Relaxed structures: K2TlGaSe6

In K2TlGaSe6, every K atom was replaced by Na, Rb or Cs. Each began in the structure of K2TlGaSe6, and the atoms and the lattice relaxed within its symmetry.

K2TlGaSe6 (Cm), relaxed in PBEsol (our DFT code):
{"group": "Cm", "cell": {"a": 10.21, "b": 7.501, "c": 7.351, "beta": 95.44}, "sites": [["Ga", "2a", 0.4981, 0, 0.3711], ["K", "2a", 0.1154, 0, 0.9812], ["K", "2a", 0.3795, 0.5, 0.483], ["Se", "2a", 0.2191, 0, 0.4322], ["Se", "2a", 0.2887, 0.5, 0.9485], ["Se", "4b", 0.1345, 0.2594, 0.5887], ["Se", "4b", 0.377, 0.2362, 0.1253], ["Tl", "2a", 0.4762, 0, 0.846]]}

K2TlGaSe6 (Cm), relaxed in MS1 (VASP):
{"group": "Cm", "cell": {"a": 10.64, "b": 7.646, "c": 7.553, "beta": 93.44}, "sites": [["Ga", "2a", 0.4916, 0, 0.3623], ["K", "2a", 0.1292, 0, 0.9853], ["K", "2a", 0.3642, 0.5, 0.4866], ["Se", "2a", 0.2047, 0, 0.4392], ["Se", "2a", 0.3032, 0.5, 0.957], ["Se", "4b", 0.1169, 0.2526, 0.584], ["Se", "4b", 0.3878, 0.2413, 0.1178], ["Tl", "2a", 0.4975, 0, 0.8558]]}

K2TlGaSe6 (Cm), relaxed in HISS (our DFT code):
{"group": "Cm", "cell": {"a": 10.567, "b": 7.488, "c": 7.659, "beta": 94.33}, "sites": [["Ga", "2a", 0.0214, 0.5, 0.3642], ["K", "2a", 0.1157, 0, 0.9959], ["K", "2a", 0.3814, 0.5, 0.4883], ["Se", "2a", 0.2125, 0, 0.4376], ["Se", "2a", 0.29, 0.5, 0.9445], ["Se", "4b", 0.1376, 0.2461, 0.5944], ["Se", "4b", 0.3717, 0.2534, 0.1135], ["Tl", "2a", 0.4604, 0, 0.8436]]}

K2TlGaSe6 (Cm), relaxed in HSE06 (VASP):
{"group": "Cm", "cell": {"a": 10.612, "b": 7.538, "c": 7.694, "beta": 94.79}, "sites": [["Ga", "2a", 0.0025, 0.5, 0.3636], ["K", "2a", 0.1226, 0, 0.9936], ["K", "2a", 0.373, 0.5, 0.4848], ["Se", "2a", 0.2089, 0, 0.4406], ["Se", "2a", 0.2978, 0.5, 0.9484], ["Se", "4b", 0.1288, 0.2491, 0.5886], ["Se", "4b", 0.3803, 0.2487, 0.1158], ["Tl", "2a", 0.477, 0, 0.8501]]}

Na2TlGaSe6 (Cm), relaxed in r2SCAN (our DFT code):
{"group": "Cm", "cell": {"a": 9.232, "b": 7.415, "c": 8.046, "beta": 98.01}, "sites": [["Ga", "2a", 0.0044, 0.5, 0.3636], ["Na", "2a", 0.1147, 0, 0.0551], ["Na", "2a", 0.3823, 0.5, 0.4481], ["Se", "2a", 0.217, 0, 0.4283], ["Se", "2a", 0.2947, 0.5, 0.9422], ["Se", "4b", 0.1458, 0.2659, 0.5762], ["Se", "4b", 0.374, 0.2414, 0.1293], ["Tl", "2a", 0.4473, 0, 0.8417]]}

Na2TlGaSe6 (Cm), relaxed in HISS (our DFT code):
{"group": "Cm", "cell": {"a": 9.426, "b": 7.389, "c": 7.899, "beta": 93.97}, "sites": [["Ga", "2a", 0.0375, 0.5, 0.3454], ["Na", "2a", 0.1117, 0, 0.0588], ["Na", "2a", 0.3886, 0.5, 0.4982], ["Se", "2a", 0.2224, 0, 0.4256], ["Se", "2a", 0.2834, 0.5, 0.9373], ["Se", "4b", 0.144, 0.2488, 0.5836], ["Se", "4b", 0.364, 0.2556, 0.1134], ["Tl", "2a", 0.4402, 0, 0.8307]]}

Na2TlGaSe6 (Cm), relaxed in HSE06 (VASP):
{"group": "Cm", "cell": {"a": 9.39, "b": 7.371, "c": 8.096, "beta": 96.8}, "sites": [["Ga", "2a", 0.0153, 0.5, 0.3549], ["Na", "2a", 0.1135, 0, 0.0639], ["Na", "2a", 0.3851, 0.5, 0.4598], ["Se", "2a", 0.2195, 0, 0.4296], ["Se", "2a", 0.2893, 0.5, 0.943], ["Se", "4b", 0.1467, 0.2582, 0.5779], ["Se", "4b", 0.3699, 0.2482, 0.1222], ["Tl", "2a", 0.4442, 0, 0.8387]]}

Na2TlGaSe6 (Cm), relaxed in LDA (CP2K):
{"group": "Cm", "cell": {"a": 9.021, "b": 7.338, "c": 7.341, "beta": 96.49}, "sites": [["Ga", "2a", 0.0214, 0.5, 0.3713], ["Na", "2a", 0.1111, 0, 0.9951], ["Na", "2a", 0.3882, 0.5, 0.4839], ["Se", "2a", 0.2223, 0, 0.4042], ["Se", "2a", 0.2803, 0.5, 0.9388], ["Se", "4b", 0.1465, 0.2555, 0.5975], ["Se", "4b", 0.3731, 0.2407, 0.1368], ["Tl", "2a", 0.4373, 0, 0.8281]]}

Rb2TlGaSe6 (Cm), unstable to distortion according to a learned potential, relaxed in r2SCAN (our DFT code):
{"group": "Cm", "cell": {"a": 10.626, "b": 8.044, "c": 7.187, "beta": 91.07}, "sites": [["Ga", "2a", 0.4251, 0, 0.3653], ["Rb", "2a", 0.1372, 0, 0.9666], ["Rb", "2a", 0.363, 0.5, 0.5071], ["Se", "2a", 0.2009, 0, 0.49], ["Se", "2a", 0.3125, 0.5, 0.0379], ["Se", "4b", 0.0882, 0.2995, 0.5426], ["Se", "4b", 0.4068, 0.2052, 0.0844], ["Tl", "2a", 0.0712, 0.5, 0.8692]]}

Rb2TlGaSe6 (Cm), unstable to distortion according to a learned potential, relaxed in MS1 (VASP):
{"group": "Cm", "cell": {"a": 10.953, "b": 7.889, "c": 7.287, "beta": 90.83}, "sites": [["Ga", "2a", 0.4253, 0, 0.3733], ["Rb", "2a", 0.1407, 0, 0.97], ["Rb", "2a", 0.3565, 0.5, 0.5], ["Se", "2a", 0.1997, 0, 0.4925], ["Se", "2a", 0.3132, 0.5, 0.0298], ["Se", "4b", 0.0877, 0.2912, 0.5434], ["Se", "4b", 0.4079, 0.2069, 0.0838], ["Tl", "2a", 0.0734, 0.5, 0.87]]}

Rb2TlGaSe6 (Cm), unstable to distortion according to a learned potential, relaxed in HISS (our DFT code):
{"group": "Cm", "cell": {"a": 10.626, "b": 8.179, "c": 7.005, "beta": 90.71}, "sites": [["Ga", "2a", 0.4039, 0, 0.3615], ["Rb", "2a", 0.1406, 0, 0.9833], ["Rb", "2a", 0.3794, 0.5, 0.5107], ["Se", "2a", 0.2064, 0, 0.5028], ["Se", "2a", 0.3111, 0.5, 0.0303], ["Se", "4b", 0.0878, 0.3402, 0.5307], ["Se", "4b", 0.4071, 0.2078, 0.0778], ["Tl", "2a", 0.0689, 0.5, 0.8844]]}

Rb2TlGaSe6 (Cm), unstable to distortion according to a learned potential, relaxed in HSE06 (VASP):
{"group": "Cm", "cell": {"a": 10.669, "b": 7.986, "c": 7.2, "beta": 90.89}, "sites": [["Ga", "2a", 0.4223, 0, 0.3639], ["Rb", "2a", 0.1394, 0, 0.9704], ["Rb", "2a", 0.3622, 0.5, 0.5087], ["Se", "2a", 0.1993, 0, 0.4918], ["Se", "2a", 0.3123, 0.5, 0.0383], ["Se", "4b", 0.0878, 0.301, 0.5417], ["Se", "4b", 0.408, 0.2057, 0.0818], ["Tl", "2a", 0.073, 0.5, 0.8698]]}

Rb2TlGaSe6 (Cm), unstable to distortion according to a learned potential, relaxed in LDA (CP2K):
{"group": "Cm", "cell": {"a": 10.633, "b": 7.864, "c": 6.94, "beta": 90.44}, "sites": [["Ga", "2a", 0.4267, 0, 0.361], ["Rb", "2a", 0.1347, 0, 0.9836], ["Rb", "2a", 0.3642, 0.5, 0.5222], ["Se", "2a", 0.2063, 0, 0.501], ["Se", "2a", 0.3053, 0.5, 0.0447], ["Se", "4b", 0.0928, 0.296, 0.5312], ["Se", "4b", 0.4025, 0.2052, 0.076], ["Tl", "2a", 0.0721, 0.5, 0.8629]]}

Cs2TlGaSe6 (Cm), relaxed in HISS (our DFT code):
{"group": "Cm", "cell": {"a": 12.646, "b": 7.458, "c": 7.519, "beta": 97.56}, "sites": [["Cs", "2a", 0.144, 0, 0.0201], ["Cs", "2a", 0.3568, 0.5, 0.4879], ["Ga", "2a", 0.0352, 0.5, 0.3262], ["Se", "2a", 0.1999, 0, 0.5162], ["Se", "2a", 0.3033, 0.5, 0.9671], ["Se", "4b", 0.1074, 0.2565, 0.5964], ["Se", "4b", 0.4017, 0.2474, 0.0907], ["Tl", "2a", 0.4425, 0, 0.7982]]}

Cs2TlGaSe6 (Cm), relaxed in HSE06 (VASP):
{"group": "Cm", "cell": {"a": 12.704, "b": 7.514, "c": 7.594, "beta": 97.54}, "sites": [["Cs", "2a", 0.1453, 0, 0.0174], ["Cs", "2a", 0.3551, 0.5, 0.4853], ["Ga", "2a", 0.0258, 0.5, 0.3258], ["Se", "2a", 0.1977, 0, 0.5165], ["Se", "2a", 0.3091, 0.5, 0.9694], ["Se", "4b", 0.1057, 0.2585, 0.5919], ["Se", "4b", 0.4052, 0.2441, 0.0954], ["Tl", "2a", 0.4455, 0, 0.8009]]}

Cs2TlGaSe6 (Cm), relaxed in LDA (CP2K):
{"group": "Cm", "cell": {"a": 11.75, "b": 7.511, "c": 7.089, "beta": 99.55}, "sites": [["Cs", "2a", 0.1392, 0, 0.0238], ["Cs", "2a", 0.3579, 0.5, 0.4775], ["Ga", "2a", 0.0162, 0.5, 0.33], ["Se", "2a", 0.2164, 0, 0.5346], ["Se", "2a", 0.2928, 0.5, 0.9483], ["Se", "4b", 0.1109, 0.2692, 0.6037], ["Se", "4b", 0.4012, 0.2359, 0.0866], ["Tl", "2a", 0.4533, 0, 0.795]]}

Rb2TlGaSe6 (Cm), held on the lattice of K2TlGaSe6, relaxed in PBEsol (our DFT code):
{"group": "Cm", "cell": {"a": 10.211, "b": 7.5, "c": 7.351, "beta": 95.46}, "sites": [["Ga", "2a", 0.4979, 0, 0.3706], ["Rb", "2a", 0.1142, 0, 0.9714], ["Rb", "2a", 0.3793, 0.5, 0.4803], ["Se", "2a", 0.2199, 0, 0.4361], ["Se", "2a", 0.2849, 0.5, 0.9588], ["Se", "4b", 0.1334, 0.2616, 0.5887], ["Se", "4b", 0.379, 0.2314, 0.125], ["Tl", "2a", 0.4791, 0, 0.8452]]}

Rb2TlGaSe6 (Cm), held on the lattice of K2TlGaSe6, relaxed in r2SCAN (our DFT code):
{"group": "Cm", "cell": {"a": 10.345, "b": 7.575, "c": 7.591, "beta": 95.7}, "sites": [["Ga", "2a", 0.4939, 0, 0.367], ["Rb", "2a", 0.1233, 0, 0.973], ["Rb", "2a", 0.3683, 0.5, 0.4742], ["Se", "2a", 0.2095, 0, 0.4418], ["Se", "2a", 0.2946, 0.5, 0.9621], ["Se", "4b", 0.1254, 0.2555, 0.5879], ["Se", "4b", 0.3879, 0.2361, 0.123], ["Tl", "2a", 0.4837, 0, 0.85]]}

Rb2TlGaSe6 (Cm), held on the lattice of K2TlGaSe6, relaxed in HISS (our DFT code):
{"group": "Cm", "cell": {"a": 10.564, "b": 7.486, "c": 7.662, "beta": 94.39}, "sites": [["Ga", "2a", 0.0162, 0.5, 0.3624], ["Rb", "2a", 0.1181, 0, 0.9852], ["Rb", "2a", 0.3775, 0.5, 0.4858], ["Se", "2a", 0.2123, 0, 0.4424], ["Se", "2a", 0.2889, 0.5, 0.9529], ["Se", "4b", 0.1336, 0.2481, 0.5935], ["Se", "4b", 0.3758, 0.2501, 0.1144], ["Tl", "2a", 0.468, 0, 0.8457]]}

Rb2TlGaSe6 (Cm), held on the lattice of K2TlGaSe6, relaxed in HSE06 (VASP):
{"group": "Cm", "cell": {"a": 10.618, "b": 7.533, "c": 7.689, "beta": 94.98}, "sites": [["Ga", "2a", 0.0002, 0.5, 0.3629], ["Rb", "2a", 0.124, 0, 0.9819], ["Rb", "2a", 0.3699, 0.5, 0.4814], ["Se", "2a", 0.208, 0, 0.4449], ["Se", "2a", 0.2963, 0.5, 0.9568], ["Se", "4b", 0.1259, 0.251, 0.5889], ["Se", "4b", 0.3839, 0.2448, 0.1167], ["Tl", "2a", 0.4821, 0, 0.851]]}

Rb2TlGaSe6 (Cm), held on the lattice of K2TlGaSe6, relaxed in LDA (CP2K):
{"group": "Cm", "cell": {"a": 9.919, "b": 7.447, "c": 7.256, "beta": 95.55}, "sites": [["Ga", "2a", 0.0077, 0.5, 0.3698], ["Rb", "2a", 0.1092, 0, 0.9686], ["Rb", "2a", 0.3848, 0.5, 0.4824], ["Se", "2a", 0.2249, 0, 0.4266], ["Se", "2a", 0.2765, 0.5, 0.9599], ["Se", "4b", 0.1394, 0.2618, 0.5917], ["Se", "4b", 0.3757, 0.2313, 0.1303], ["Tl", "2a", 0.4668, 0, 0.8386]]}
